Relaxed structures: Pm-3m PbTiO3(100) on I-4 Cu2ZnSnS4(001)

4 cells of PbTiO3(100) on 2 of Cu2ZnSnS4(001), with [001] along [110]; the film is strained by −2.9% and −2.9% in the plane and +6.3% along its normal. The learned potential PET-MAD placed the film on the substrate, for up to three pairs of terminations. DFT then relaxed up to 6 Å on each side of the interface, with the rest of the substrate held and the rest of the film rigid, and the same atoms of each slab alone.

The interface (20 Cu, 60 O, 20 Pb, 40 S, 10 Sn, 20 Ti and 10 Zn atoms), relaxed in r2SCAN+rVV10:
180
Lattice="5.3958 5.3958 0 -5.3958 5.3958 0 0 0 61.44" pbc="T T F"
Sn -2.011 4.812 6.545
Cu -0.123 2.827 7.464
S 1.45 4.235 7.663
S 3.944 6.588 7.664
S -1.204 6.821 7.746
S -4.053 4.078 7.764
Zn 2.673 2.724 8.835
Cu 0.039 0.102 8.935
Zn 2.616 7.963 8.92
Cu -0.026 5.345 8.997
S 4.023 4.155 10.28
S -3.949 6.685 10.335
S -1.45 4.073 10.35
S 1.371 6.588 10.37
Sn 0.007 2.693 11.677
Cu -2.689 5.389 11.719
Cu 2.738 5.356 11.713
Sn -0.009 8.102 11.661
S -3.968 4.091 13.111
S 1.427 4.091 13.111
S -1.427 6.701 13.111
S 3.968 6.701 13.111
Zn 0 0 14.411
Cu -2.698 2.698 14.411
Cu 2.698 2.698 14.411
Zn 0 5.396 14.411
S 1.305 1.427 15.711
S -1.305 3.968 15.711
S 1.305 6.823 15.711
S -1.305 9.364 15.711
Cu 0 2.698 17.103
Sn -2.698 5.396 17.103
Sn 2.698 5.396 17.103
Cu 0 8.094 17.103
S -1.27 1.393 18.495
S 1.27 4.003 18.495
S -1.27 6.789 18.495
S 1.27 9.399 18.495
Cu 0 0 19.795
Zn -2.698 2.698 19.795
Zn 2.698 2.698 19.795
Cu 0 5.396 19.795
S -1.393 4.125 21.095
S 4.003 4.125 21.095
S -4.003 6.666 21.095
S 1.393 6.666 21.095
Sn 0 2.698 22.487
Cu -2.698 5.396 22.487
Cu 2.698 5.396 22.487
Sn 0 8.094 22.487
S -3.968 4.091 23.88
S 1.427 4.091 23.88
S -1.427 6.701 23.88
S 3.968 6.701 23.88
Zn 0 0 25.18
Cu -2.698 2.698 25.18
Cu 2.698 2.698 25.18
Zn 0 5.396 25.18
S 1.305 1.427 26.48
S -1.305 3.968 26.48
S 1.305 6.823 26.48
S -1.305 9.364 26.48
Cu -0.002 2.696 27.759
Sn 2.696 5.393 27.869
Cu -0.003 8.091 27.907
Sn -2.7 5.394 27.98
S -1.219 1.44 29.13
S 1.213 3.952 29.131
S -1.239 6.836 29.369
S 1.232 9.35 29.366
Zn 2.635 2.809 30.614
Cu 0.093 5.329 30.567
Cu 5.294 5.458 30.567
Zn 2.749 7.977 30.609
S 3.48 4.691 31.726
S 1.906 6.098 31.725
S -1.368 4.081 31.818
S -4.038 6.703 31.822
Cu -2.709 5.383 33.216
Sn -0.016 2.687 33.512
O 1.328 4.031 34.333
O 4.033 6.739 34.329
O -3.882 4.217 34.589
O -1.55 6.552 34.596
O 1.164 1.502 34.774
O -1.201 3.873 34.77
O 1.259 6.806 34.819
O -1.296 9.359 34.82
Ti -0.007 5.477 35.009
Ti -2.624 8.093 35.01
Ti 2.589 8.07 35.007
Ti -0.028 10.685 35.007
O 2.676 2.694 36.791
O -0.009 5.38 36.79
O 5.371 5.385 36.789
O 2.684 8.073 36.788
Pb -0.017 2.685 37.225
Pb -2.715 5.383 37.219
Pb 2.681 5.383 37.267
Pb -0.017 8.081 37.274
O -1.371 4.038 38.922
O 1.331 4.034 38.916
O 4.024 4.038 38.926
O -4.06 6.727 38.922
O -1.364 6.734 38.915
O 1.337 6.726 38.926
O 4.028 6.73 38.915
O 1.327 9.425 38.915
Ti 2.677 2.683 39.284
Ti -0.02 5.38 39.285
Ti 5.382 5.387 39.285
Ti 2.684 8.085 39.285
O 2.68 2.684 41.074
O -0.018 5.381 41.074
O 5.378 5.382 41.074
O 2.68 8.079 41.074
Pb -0.015 2.691 41.482
Pb -2.713 5.389 41.482
Pb 2.683 5.389 41.482
Pb -0.015 8.087 41.482
O 1.331 1.336 43.129
O -1.367 4.034 43.129
O 1.328 4.03 43.127
O 4.029 4.034 43.129
O -1.37 6.728 43.127
O 1.331 6.732 43.129
O 4.026 6.728 43.127
O 1.328 9.426 43.127
Ti 2.682 2.688 43.467
Ti -0.016 5.386 43.467
Ti 5.38 5.386 43.467
Ti 2.682 8.084 43.467
O 2.68 2.684 45.251
O -0.018 5.381 45.251
O 5.378 5.382 45.251
O 2.68 8.079 45.251
Pb -0.015 2.691 45.659
Pb -2.713 5.389 45.659
Pb 2.683 5.389 45.659
Pb -0.015 8.087 45.659
O 1.331 1.336 47.306
O -1.367 4.034 47.306
O 1.328 4.03 47.305
O 4.029 4.034 47.306
O -1.37 6.728 47.305
O 1.331 6.732 47.306
O 4.026 6.728 47.305
O 1.328 9.426 47.305
Ti 2.682 2.688 47.645
Ti -0.016 5.386 47.645
Ti 5.38 5.386 47.645
Ti 2.682 8.084 47.645
O 2.678 2.685 49.435
O -0.02 5.383 49.435
O 5.376 5.383 49.435
O 2.678 8.081 49.435
Pb 0 2.696 49.885
Pb -2.698 5.394 49.885
Pb 2.698 5.394 49.885
Pb 0 8.092 49.885
O 1.331 4.033 51.47
O -1.366 6.731 51.47
O 4.029 6.731 51.47
O 1.331 9.429 51.47
O 1.334 1.339 51.555
O -1.364 4.037 51.555
O 4.032 4.037 51.555
O 1.334 6.735 51.555
Ti 0 5.39 51.857
Ti -2.698 8.088 51.857
Ti 2.697 8.088 51.857
Ti 0 10.785 51.857
O 2.686 2.695 53.698
O -0.012 5.393 53.698
O 5.384 5.393 53.698
O 2.686 8.091 53.698
Pb 1.328 1.355 54.945
Pb -1.37 4.053 54.945
Pb 4.026 4.053 54.945
Pb 1.328 6.75 54.945

The strained slab of Pm-3m PbTiO3(100) alone (60 O, 20 Pb and 20 Ti atoms), relaxed in r2SCAN+rVV10:
100
Lattice="5.3958 5.3958 0 -5.3958 5.3958 0 0 0 33.6" pbc="T T F"
O 1.327 1.335 6.748
O 1.331 4.033 6.747
O 1.327 6.731 6.748
O 1.331 9.429 6.747
O -1.366 4.029 6.753
O 4.029 4.029 6.753
O -1.372 6.726 6.753
O 4.024 6.726 6.753
Ti 2.678 2.684 7.016
Ti -0.018 5.382 7.016
Ti 5.378 5.382 7.016
Ti 2.678 8.08 7.016
O 2.673 2.682 8.841
O -0.015 5.379 8.841
O 2.674 8.078 8.841
O -0.015 10.776 8.841
Pb -0.019 2.688 9.125
Pb -2.716 5.386 9.126
Pb 2.68 5.386 9.125
Pb -0.019 8.084 9.126
O -1.232 1.471 10.872
O 1.19 3.893 10.877
O -1.507 4.171 10.873
O 3.889 4.171 10.873
O -3.926 6.59 10.877
O 1.47 6.59 10.877
O -1.232 6.867 10.872
O 1.19 9.289 10.877
Ti 2.679 2.687 11.172
Ti -0.018 5.384 11.172
Ti 5.378 5.385 11.172
Ti 2.678 8.082 11.172
O 2.678 2.684 12.98
O -0.02 5.382 12.98
O 5.376 5.382 12.98
O 2.678 8.08 12.98
Pb -0.017 2.691 13.388
Pb -2.715 5.389 13.388
Pb 2.681 5.389 13.388
Pb -0.017 8.087 13.388
O 1.329 1.336 15.035
O -1.369 4.034 15.035
O 1.326 4.03 15.034
O 4.027 4.034 15.035
O -1.372 6.728 15.034
O 1.329 6.732 15.035
O 4.024 6.728 15.034
O 1.326 9.426 15.034
Ti 2.68 2.688 15.374
Ti -0.018 5.386 15.374
Ti 5.378 5.386 15.374
Ti 2.68 8.084 15.374
O 2.678 2.684 17.158
O -0.02 5.382 17.158
O 5.376 5.382 17.158
O 2.678 8.08 17.158
Pb -0.017 2.691 17.566
Pb -2.715 5.389 17.566
Pb 2.681 5.389 17.566
Pb -0.017 8.087 17.566
O 1.329 1.336 19.213
O -1.369 4.034 19.213
O 1.326 4.03 19.212
O 4.027 4.034 19.213
O -1.372 6.728 19.212
O 1.329 6.732 19.213
O 4.024 6.728 19.212
O 1.326 9.426 19.212
Ti 2.68 2.688 19.552
Ti -0.018 5.386 19.552
Ti 5.378 5.386 19.552
Ti 2.68 8.084 19.552
O 2.676 2.685 21.342
O -0.022 5.383 21.342
O 5.374 5.383 21.342
O 2.676 8.081 21.342
Pb -0.002 2.696 21.791
Pb -2.7 5.394 21.791
Pb 2.696 5.394 21.791
Pb -0.002 8.092 21.791
O 1.33 4.033 23.376
O -1.368 6.731 23.376
O 4.027 6.731 23.376
O 1.33 9.429 23.376
O 1.332 1.34 23.462
O -1.366 4.038 23.462
O 4.03 4.038 23.462
O 1.332 6.736 23.462
Ti -0.002 5.39 23.764
Ti -2.7 8.088 23.764
Ti 2.696 8.088 23.764
Ti -0.002 10.786 23.764
O 2.684 2.696 25.605
O -0.014 5.394 25.605
O 5.382 5.394 25.605
O 2.684 8.091 25.605
Pb 1.326 1.355 26.852
Pb -1.372 4.053 26.852
Pb 4.024 4.053 26.852
Pb 1.326 6.751 26.852

The interface (20 Cu, 60 O, 20 Pb, 40 S, 10 Sn, 20 Ti and 10 Zn atoms), relaxed in r2SCAN+rVV10:
180
Lattice="5.3958 5.3958 0 -5.3958 5.3958 0 0 0 61.44" pbc="T T F"
Cu 2.668 2.717 6.7
Zn 0.033 10.752 6.872
S -1.291 3.991 7.26
S 1.276 6.786 7.255
S 1.306 1.464 7.655
S -1.312 9.31 7.651
Sn -2.445 5.202 8.847
Sn 2.458 5.595 8.838
Cu -0.228 2.874 8.873
Cu 0.237 7.917 8.869
S -1.304 1.371 10.244
S 1.247 4.002 10.241
S -1.238 6.794 10.247
S 1.303 9.428 10.24
Zn -2.701 2.701 11.55
Zn 2.698 2.699 11.521
Cu 5.391 5.397 11.533
Cu 0.001 5.392 11.564
S -1.393 4.125 12.84
S 4.003 4.125 12.84
S -4.003 6.666 12.84
S 1.393 6.666 12.84
Sn 0 2.698 14.233
Cu -2.698 5.396 14.233
Cu 2.698 5.396 14.233
Sn 0 8.094 14.233
S -3.968 4.091 15.625
S 1.427 4.091 15.625
S -1.427 6.701 15.625
S 3.968 6.701 15.625
Zn 0 0 16.925
Cu -2.698 2.698 16.925
Cu 2.698 2.698 16.925
Zn 0 5.396 16.925
S 1.305 1.427 18.225
S -1.305 3.968 18.225
S 1.305 6.823 18.225
S -1.305 9.364 18.225
Cu 0 2.698 19.617
Sn -2.698 5.396 19.617
Sn 2.698 5.396 19.617
Cu 0 8.094 19.617
S -1.27 1.393 21.009
S 1.27 4.003 21.009
S -1.27 6.789 21.009
S 1.27 9.399 21.009
Cu 0 0 22.309
Zn -2.698 2.698 22.309
Zn 2.698 2.698 22.309
Cu 0 5.396 22.309
S -1.393 4.125 23.609
S 4.003 4.125 23.609
S -4.003 6.666 23.609
S 1.393 6.666 23.609
Sn 0 2.698 25.002
Cu -2.698 5.396 25.002
Cu 2.698 5.396 25.002
Sn 0 8.094 25.002
S -3.968 4.091 26.394
S 1.427 4.091 26.394
S -1.427 6.701 26.394
S 3.968 6.701 26.394
Cu 2.695 2.696 27.697
Zn -0.002 5.394 27.709
Cu 2.696 8.092 27.671
Zn 5.393 5.394 27.79
S -1.304 3.946 28.917
S 1.3 6.841 28.917
S 1.361 1.425 29.036
S -1.366 9.361 29.036
Cu -0.022 2.718 30.385
Sn -2.644 5.332 30.449
Sn 2.635 5.449 30.449
Cu 0.014 8.065 30.384
S -1.289 1.389 31.705
S -1.15 6.712 31.748
S 1.275 9.399 31.707
S 1.143 4.068 31.75
Zn 2.679 8.078 33.184
Cu -0.014 5.383 33.262
O -1.521 3.873 34.123
O 1.483 6.881 34.116
O 1.499 1.502 34.614
O 3.854 3.854 34.616
O 0.998 4.358 34.555
O -1.039 6.395 34.554
O 1.262 9.483 34.749
O 4.092 6.663 34.75
Ti 0.006 2.62 34.871
Ti 2.739 5.349 34.864
Ti -2.78 5.403 34.862
Ti -0.05 8.133 34.871
O -0.012 2.773 36.645
O -2.626 5.385 36.637
O 2.581 5.367 36.637
O -0.031 7.978 36.645
Pb -0.023 5.376 37.005
Pb 2.675 2.678 37.097
Pb 5.373 5.377 37.101
Pb 2.675 8.075 37.103
O 1.306 1.308 38.744
O 4.044 4.047 38.744
O 4.015 6.733 38.736
O 1.336 9.414 38.736
O -1.372 4.027 38.792
O 1.349 4.005 38.812
O -1.394 6.746 38.812
O 1.326 6.724 38.793
Ti -0.021 2.689 39.126
Ti -2.71 5.378 39.127
Ti 2.665 5.376 39.126
Ti -0.024 8.064 39.126
O -0.023 2.677 40.919
O -2.721 5.375 40.919
O 2.675 5.375 40.919
O -0.023 8.072 40.919
Pb 2.677 2.684 41.327
Pb -0.021 5.382 41.327
Pb 5.375 5.382 41.327
Pb 2.677 8.08 41.327
O 1.323 1.325 42.973
O -1.375 4.023 42.973
O 1.326 4.027 42.974
O 4.021 4.023 42.973
O -1.372 6.725 42.974
O 1.323 6.721 42.973
O 4.024 6.725 42.974
O 1.326 9.423 42.974
Ti -0.021 2.681 43.313
Ti -2.719 5.379 43.313
Ti 2.677 5.379 43.313
Ti -0.021 8.077 43.313
O -0.023 2.677 45.097
O -2.721 5.375 45.097
O 2.675 5.375 45.097
O -0.023 8.072 45.097
Pb 2.677 2.684 45.505
Pb -0.021 5.382 45.505
Pb 5.375 5.382 45.505
Pb 2.677 8.08 45.505
O 1.323 1.325 47.151
O -1.375 4.023 47.151
O 1.326 4.027 47.152
O 4.021 4.023 47.151
O -1.372 6.725 47.152
O 1.323 6.721 47.151
O 4.024 6.725 47.152
O 1.326 9.423 47.152
Ti -0.021 2.681 47.49
Ti -2.719 5.379 47.49
Ti 2.677 5.379 47.49
Ti -0.021 8.077 47.49
O -0.025 2.678 49.281
O -2.723 5.376 49.281
O 2.673 5.376 49.281
O -0.025 8.074 49.281
Pb -0.006 5.387 49.73
Pb -2.704 8.085 49.73
Pb 2.692 8.085 49.73
Pb -0.006 10.783 49.73
O 1.326 1.328 51.315
O -1.372 4.026 51.315
O 4.024 4.026 51.315
O 1.326 6.724 51.315
O 1.329 4.03 51.401
O -1.369 6.728 51.401
O 4.027 6.728 51.401
O 1.329 9.426 51.401
Ti -0.006 2.685 51.703
Ti -2.704 5.383 51.703
Ti 2.692 5.383 51.703
Ti -0.006 8.081 51.703
O -0.017 2.688 53.544
O -2.715 5.386 53.544
O 2.681 5.386 53.544
O -0.017 8.084 53.544
Pb 1.322 4.046 54.79
Pb -1.375 6.744 54.79
Pb 4.02 6.744 54.79
Pb 1.322 9.441 54.79

The interface (20 Cu, 60 O, 20 Pb, 40 S, 10 Sn, 20 Ti and 10 Zn atoms), relaxed in r2SCAN+rVV10:
180
Lattice="5.3958 5.3958 0 -5.3958 5.3958 0 0 0 60.48" pbc="T T F"
Sn -2.011 4.812 6.659
Cu -0.123 2.827 7.577
S 1.45 4.235 7.777
S 3.944 6.588 7.778
S -4.053 4.078 7.878
S -1.204 6.821 7.86
Zn 2.673 2.724 8.949
Cu 0.039 0.102 9.049
Zn 2.616 7.963 9.033
Cu -0.026 5.345 9.111
S 4.023 4.155 10.394
S -3.949 6.685 10.449
S -1.45 4.073 10.464
S 1.371 6.588 10.483
Sn 0.007 2.693 11.791
Cu -2.689 5.389 11.833
Cu 2.738 5.356 11.826
Sn -0.009 8.102 11.774
S -3.968 4.091 13.224
S 1.427 4.091 13.224
S -1.427 6.701 13.224
S 3.968 6.701 13.224
Zn 0 0 14.524
Cu -2.698 2.698 14.524
Cu 2.698 2.698 14.524
Zn 0 5.396 14.524
S 1.305 1.427 15.824
S -1.305 3.968 15.824
S 1.305 6.823 15.824
S -1.305 9.364 15.824
Cu 0 2.698 17.217
Sn -2.698 5.396 17.217
Sn 2.698 5.396 17.217
Cu 0 8.094 17.217
S -1.27 1.393 18.609
S 1.27 4.003 18.609
S -1.27 6.789 18.609
S 1.27 9.399 18.609
Cu 0 0 19.909
Zn -2.698 2.698 19.909
Zn 2.698 2.698 19.909
Cu 0 5.396 19.909
S -1.393 4.125 21.209
S 4.003 4.125 21.209
S -4.003 6.666 21.209
S 1.393 6.666 21.209
Sn 0 2.698 22.601
Cu -2.698 5.396 22.601
Cu 2.698 5.396 22.601
Sn 0 8.094 22.601
S -3.968 4.091 23.993
S 1.427 4.091 23.993
S -1.427 6.701 23.993
S 3.968 6.701 23.993
Zn 0 0 25.293
Cu -2.698 2.698 25.293
Cu 2.698 2.698 25.293
Zn 0 5.396 25.293
S 1.305 1.427 26.593
S -1.305 3.968 26.593
S 1.305 6.823 26.593
S -1.305 9.364 26.593
Cu 0.017 2.714 27.885
Sn 2.691 5.389 27.983
Cu -0.009 8.085 28.003
Sn -2.697 5.398 28.085
S -1.224 1.437 29.237
S 1.225 3.963 29.29
S -1.234 6.847 29.486
S 1.224 9.341 29.46
Cu 5.247 5.37 30.639
Zn 2.695 2.839 30.745
Cu 0.127 5.42 30.694
Zn 2.709 7.936 30.685
S -1.48 4.162 31.905
S 3.508 4.685 31.939
S 1.919 6.137 31.939
S -4.016 6.629 31.903
Sn 0.069 2.818 33.23
Cu -3.048 5.11 33.268
O 1.326 3.988 34.173
O -0.852 1.989 34.746
O -3.512 4.549 35.026
Pb 2.157 7.582 35.197
Pb -0.484 10.159 35.264
Pb -0.566 5.036 35.443
Pb -3.086 7.485 35.376
O -0.706 7.573 35.365
O 0.818 0.895 37.011
O -2.232 3.224 37.046
O 3.513 5.944 37.023
O 0.488 3.647 37.07
O 0.843 6.255 37.074
O 3.107 3.266 37.186
O -1.878 5.962 37.234
Ti -0.599 7.553 37.314
O 0.45 9.089 37.263
Ti -0.635 2.104 37.375
Ti -3.337 4.791 37.386
Ti 2.067 4.82 37.525
O -0.667 2.086 39.154
O -3.355 4.789 39.221
O -0.667 7.485 39.247
O 2.047 4.832 39.294
Pb -0.658 4.885 39.568
Pb -3.261 7.497 39.565
Pb 2.057 7.539 39.598
Pb -0.583 10.169 39.57
O 0.704 0.759 41.312
O -1.994 3.457 41.312
O 0.707 3.461 41.313
O 3.402 3.457 41.312
O -1.991 6.159 41.313
O 0.704 6.155 41.312
O 3.405 6.159 41.313
O 0.707 8.857 41.313
Ti -0.64 2.115 41.651
Ti -3.338 4.813 41.651
Ti 2.058 4.813 41.651
Ti -0.64 7.511 41.651
O -0.642 2.111 43.436
O -3.34 4.809 43.436
O 2.056 4.809 43.436
O -0.642 7.507 43.436
Pb 2.058 2.118 43.843
Pb -0.639 4.816 43.843
Pb 4.756 4.816 43.843
Pb 2.058 7.514 43.843
O 0.704 0.759 45.489
O -1.994 3.457 45.489
O 0.707 3.461 45.49
O 3.402 3.457 45.489
O -1.991 6.159 45.49
O 0.704 6.155 45.489
O 3.405 6.159 45.49
O 0.707 8.857 45.49
Ti -0.64 2.115 45.829
Ti -3.338 4.813 45.829
Ti 2.058 4.813 45.829
Ti -0.64 7.511 45.829
O -0.642 2.111 47.613
O -3.34 4.809 47.613
O 2.056 4.809 47.613
O -0.642 7.507 47.613
Pb 2.058 2.118 48.021
Pb -0.639 4.816 48.021
Pb 4.756 4.816 48.021
Pb 2.058 7.514 48.021
O 0.707 0.764 49.69
O -1.991 3.462 49.69
O 0.708 3.462 49.693
O 3.405 3.462 49.69
O -1.99 6.16 49.693
O 0.707 6.16 49.69
O 3.406 6.16 49.693
O 0.708 8.857 49.693
Ti -0.642 2.115 49.852
Ti -3.34 4.813 49.852
Ti 2.055 4.813 49.852
Ti -0.643 7.511 49.852
O -0.64 2.112 51.797
O -3.338 4.81 51.797
O 2.057 4.809 51.797
O -0.64 7.507 51.797
Pb 2.055 2.12 52.021
Pb -0.643 4.818 52.021
Pb 4.753 4.818 52.021
Pb 2.055 7.516 52.021
Ti -0.645 2.121 53.697
Ti -3.343 4.819 53.697
Ti 2.053 4.819 53.697
Ti -0.645 7.517 53.697
O 0.71 0.765 53.819
O -1.988 3.463 53.819
O 0.712 3.461 53.823
O 3.408 3.463 53.819
O -1.986 6.159 53.823
O 0.71 6.161 53.819
O 3.41 6.159 53.823
O 0.712 8.857 53.823

The strained slab of Pm-3m PbTiO3(100) alone (60 O, 20 Pb and 20 Ti atoms), relaxed in r2SCAN+rVV10:
100
Lattice="5.3958 5.3958 0 -5.3958 5.3958 0 0 0 32" pbc="T T F"
Pb -0.514 10.123 6.697
O -0.137 2.219 6.816
O 1.917 4.297 6.816
Pb -0.444 4.596 6.831
O -3.494 5.354 6.84
O -1.195 7.636 6.841
Pb 2.289 7.263 6.893
Pb 2.055 2.108 7.056
O -2.244 3.213 8.446
O 3.619 5.932 8.37
O 0.938 6.397 8.442
O 0.433 9.118 8.499
Ti -3.297 4.813 8.821
O -1.697 5.849 8.835
Ti -0.646 7.472 8.806
Ti -0.586 2.107 8.925
O 0.343 3.809 8.925
Ti 2.055 4.747 8.916
O 1.009 1.118 8.977
O 3.03 3.142 8.967
O -0.8 2.094 10.734
O -3.368 4.713 10.696
O 2.062 4.951 10.728
O -0.565 7.525 10.689
Pb -0.656 4.826 11.044
Pb -3.295 7.469 11.066
Pb 2.055 7.505 11.107
Pb -0.583 10.147 11.076
O 0.697 0.758 12.833
O -2.001 3.455 12.833
O 0.7 3.459 12.834
O 3.395 3.455 12.833
O -1.998 6.157 12.834
O 0.697 6.153 12.833
O 3.398 6.157 12.834
O 0.7 8.855 12.834
Ti -0.647 2.114 13.173
Ti -3.345 4.811 13.173
Ti 2.051 4.811 13.173
Ti -0.647 7.509 13.173
O -0.649 2.109 14.957
O -3.347 4.807 14.957
O 2.049 4.807 14.957
O -0.649 7.505 14.957
Pb 2.051 2.117 15.365
Pb -0.646 4.815 15.365
Pb 4.749 4.815 15.365
Pb 2.051 7.513 15.365
O 0.697 0.758 17.011
O -2.001 3.455 17.011
O 0.7 3.459 17.012
O 3.395 3.455 17.011
O -1.998 6.157 17.012
O 0.697 6.153 17.011
O 3.398 6.157 17.012
O 0.7 8.855 17.012
Ti -0.647 2.114 17.351
Ti -3.345 4.811 17.351
Ti 2.051 4.811 17.351
Ti -0.647 7.509 17.351
O -0.649 2.109 19.135
O -3.347 4.807 19.135
O 2.049 4.807 19.135
O -0.649 7.505 19.135
Pb 2.051 2.117 19.542
Pb -0.646 4.815 19.542
Pb 4.749 4.815 19.542
Pb 2.051 7.513 19.542
O 0.7 0.762 21.212
O -1.998 3.46 21.212
O 0.701 3.46 21.214
O 3.398 3.46 21.212
O -1.996 6.158 21.214
O 0.7 6.158 21.212
O 3.399 6.158 21.214
O 0.701 8.856 21.214
Ti -0.65 2.113 21.374
Ti -3.347 4.811 21.374
Ti 2.048 4.811 21.374
Ti -0.65 7.509 21.374
O -0.648 2.11 23.319
O -3.345 4.808 23.319
O 2.05 4.808 23.319
O -0.647 7.506 23.319
Pb 2.048 2.119 23.543
Pb -0.65 4.816 23.543
Pb 4.746 4.816 23.543
Pb 2.048 7.514 23.543
Ti -0.652 2.119 25.219
Ti -3.35 4.817 25.219
Ti 2.046 4.817 25.219
Ti -0.652 7.515 25.219
O 0.703 0.764 25.34
O -1.995 3.462 25.34
O 0.705 3.459 25.344
O 3.401 3.462 25.34
O -1.993 6.157 25.344
O 0.703 6.16 25.34
O 3.403 6.157 25.344
O 0.705 8.855 25.344
